Orthorhombic V4Nb2MoWS16 from first principles

V4Nb2MoWS16 was derived from V2NbMoTe8 (Pmm2; itself a constructed crystal) by replacing 50% of the Mo by W in an ordered pattern, then replacing Te by S.

Method
The geometry is from rVV10 (420 eV cutoff) under symmetry constraints. Values from r2SCAN+rVV10 follow a separate relaxation.

Computing times, on virtual CPUs of a shared AMD EPYC server
Method | k-points | One run
rVV10 | 6×6×3 | 3 min on 2 CPUs
r2SCAN+rVV10 | 6×6×3 | 1.8 min on 8 CPUs
HSE06 | 6×6×3 | 3.5 min on 16 CPUs
PBEsol+DMFT (w2dynamics) | 6×6×4 | not given
One run is the wall time to compute the 24-atom cell from scratch, at fixed geometry with those k-points, plus any analysis of its bands, orbitals and charges, which differs between methods. DMFT's k-points and times are for primitive cells, which can have fewer atoms, and one run covers its bands and all the iterations of its loop.

The formation energy's elemental references include the S8 molecule. The density of states is a broadened average over interpolated bands, and can be 20% or more from the value at the Fermi level itself. Bulk V4Nb2MoWS16 was computed with parallel spins. At its relaxed geometry under rVV10, one antiparallel start ends about 60 meV per magnetic atom higher, and no other order was tried. The geometry comes from the rVV10 functional, which tends to make lattice constants too large, by up to about 3%.

Properties
Formation energy (eV/atom): rVV10 gives −1.013, r2SCAN+rVV10 gives −1.135
Spin moment per atom (μB): rVV10 gives 0.16, r2SCAN+rVV10 gives 0.17
Volume per atom (Å³): rVV10 gives 18.66, r2SCAN+rVV10 gives 18.28
Density of states within 0.4 eV of E_F (states/eV per atom): rVV10 gives 0.47, r2SCAN+rVV10 gives 0.30

It has no band gap in rVV10. Dynamical mean-field theory (PBEsol+DMFT in w2dynamics; U = 3.2 eV and J = 0.53 eV on Mo d; U = 3 eV and J = 0.48 eV on Nb d; U = 4.9 eV and J = 0.64 eV on V d; a static U of 3 eV on S p) describes the paramagnet at 600 K. Such results depend on U and J, and some true Mott insulators stay metals. The paramagnet is a metal whose quasiparticles are damped, so its mass enhancement is rough. It has a mass enhancement of 1.4 and no large unscreened d moment.

Structure
The crystal is orthorhombic, Amm2 (No. 38), with a = 12.154 Å, b = 6.519 Å, c = 11.302 Å. Its sites are V 4e (1/2, 1/4, 0.4187), 2b (1/2, 0, 0.6688), 2b (1/2, 0, 0.1688); Nb 4d (0, 0.249, 0.2500); W 2a (0, 0, 0.5035); Mo 2a (0, 0, 0.0041); S 8f (0.1288, 0.249, 0.4211), 8f (0.3780, 1/4, 0.2522), 4c (0.1313, 0, 0.6663), 4c (0.1318, 0, 0.1668), 4c (0.3780, 0, 0.5021), 4c (0.3780, 0, 0.0021).